Relaxed structures: Sc2ZrIr9

One point defect at a time was put into Sc2ZrIr9: Ir vacancy (site 1 of 4); N interstitial. The perfect cell has 24 atoms. Its lattice was held, and the atoms relaxed.

Sc2ZrIr9 (P4/mmm), relaxed in r2SCAN+SOC:
{"group": "P4/mmm", "cell": {"a": 3.934, "c": 11.78}, "sites": [["Ir", "1c", 0.5, 0.5, 0], ["Ir", "2e", 0, 0.5, 0.5], ["Ir", "2h", 0.5, 0.5, 0.334], ["Ir", "4i", 0, 0.5, 0.1682], ["Sc", "2g", 0, 0, 0.3346], ["Zr", "1a", 0, 0, 0]]}

A neutral Ir vacancy (site 1 of 4) in Sc2ZrIr9 (P4/mmm), 24-atom cell, relaxed in r2SCAN:
{"group": "I4/mmm", "cell": {"a": 5.562, "c": 23.563}, "sites": [["Ir", "2b", 0, 0, 0.5], ["Ir", "4e", 0, 0, 0.1668], ["Ir", "4e", 0, 0, 0.3344], ["Ir", "8f", 0.25, 0.25, 0.25], ["Ir", "16m", 0.2454, 0.2454, 0.084], ["Sc", "8g", 0, 0.5, 0.168], ["Zr", "4c", 0, 0.5, 0]]}

A neutral Ir vacancy (site 1 of 4) in Sc2ZrIr9 (P4/mmm), 24-atom cell, relaxed in PBEsol:
{"group": "I4/mmm", "cell": {"a": 5.532, "c": 23.42}, "sites": [["Ir", "2b", 0, 0, 0.5], ["Ir", "4e", 0, 0, 0.1669], ["Ir", "4e", 0, 0, 0.3342], ["Ir", "8f", 0.25, 0.25, 0.25], ["Ir", "16m", 0.2457, 0.2457, 0.084], ["Sc", "8g", 0, 0.5, 0.1678], ["Zr", "4c", 0, 0.5, 0]]}

A neutral Ir vacancy (site 1 of 4) in Sc2ZrIr9 (P4/mmm), 24-atom cell, relaxed in r2SCAN+SOC:
{"group": "I4/mmm", "cell": {"a": 5.564, "c": 23.561}, "sites": [["Ir", "2b", 0, 0, 0.5], ["Ir", "4e", 0, 0, 0.1668], ["Ir", "4e", 0, 0, 0.3344], ["Ir", "8f", 0.25, 0.25, 0.25], ["Ir", "16m", 0.2456, 0.2456, 0.0841], ["Sc", "8g", 0, 0.5, 0.168], ["Zr", "4c", 0, 0.5, 0]]}

A neutral N interstitial in Sc2ZrIr9 (P4/mmm), 24-atom cell, relaxed in r2SCAN:
{"group": "I4mm", "cell": {"a": 5.562, "c": 23.563}, "sites": [["Ir", "2a", 0, 0, 0.0035], ["Ir", "2a", 0, 0, 0.1704], ["Ir", "2a", 0, 0, 0.3319], ["Ir", "2a", 0, 0, 0.5067], ["Ir", "2a", 0, 0, 0.6701], ["Ir", "2a", 0, 0, 0.8363], ["Ir", "8c", 0.2426, 0.2426, 0.9197], ["Ir", "8c", 0.2484, 0.2484, 0.7527], ["Ir", "8c", 0.2492, 0.2492, 0.0882], ["N", "2a", 0, 0, 0.4169], ["Sc", "4b", 0, 0.5, 0.171], ["Sc", "4b", 0, 0.5, 0.3325], ["Zr", "4b", 0, 0.5, 0.0077]]}

A neutral N interstitial in Sc2ZrIr9 (P4/mmm), 24-atom cell, relaxed in PBEsol:
{"group": "I4mm", "cell": {"a": 5.532, "c": 23.42}, "sites": [["Ir", "2a", 0, 0, 0.0036], ["Ir", "2a", 0, 0, 0.1705], ["Ir", "2a", 0, 0, 0.3319], ["Ir", "2a", 0, 0, 0.5068], ["Ir", "2a", 0, 0, 0.6701], ["Ir", "2a", 0, 0, 0.8362], ["Ir", "8c", 0.2425, 0.2425, 0.9196], ["Ir", "8c", 0.2484, 0.2484, 0.7526], ["Ir", "8c", 0.2491, 0.2491, 0.0883], ["N", "2a", 0, 0, 0.4173], ["Sc", "4b", 0, 0.5, 0.1709], ["Sc", "4b", 0, 0.5, 0.3326], ["Zr", "4b", 0, 0.5, 0.0074]]}

A neutral N interstitial in Sc2ZrIr9 (P4/mmm), 24-atom cell, relaxed in r2SCAN+SOC:
{"group": "I4mm", "cell": {"a": 5.564, "c": 23.561}, "sites": [["Ir", "2a", 0, 0, 0.0035], ["Ir", "2a", 0, 0, 0.1705], ["Ir", "2a", 0, 0, 0.332], ["Ir", "2a", 0, 0, 0.5067], ["Ir", "2a", 0, 0, 0.6703], ["Ir", "2a", 0, 0, 0.8361], ["Ir", "8c", 0.2427, 0.2427, 0.9197], ["Ir", "8c", 0.2486, 0.2486, 0.7525], ["Ir", "8c", 0.2492, 0.2492, 0.0883], ["N", "2a", 0, 0, 0.4169], ["Sc", "4b", 0, 0.5, 0.1709], ["Sc", "4b", 0, 0.5, 0.3325], ["Zr", "4b", 0, 0.5, 0.0076]]}
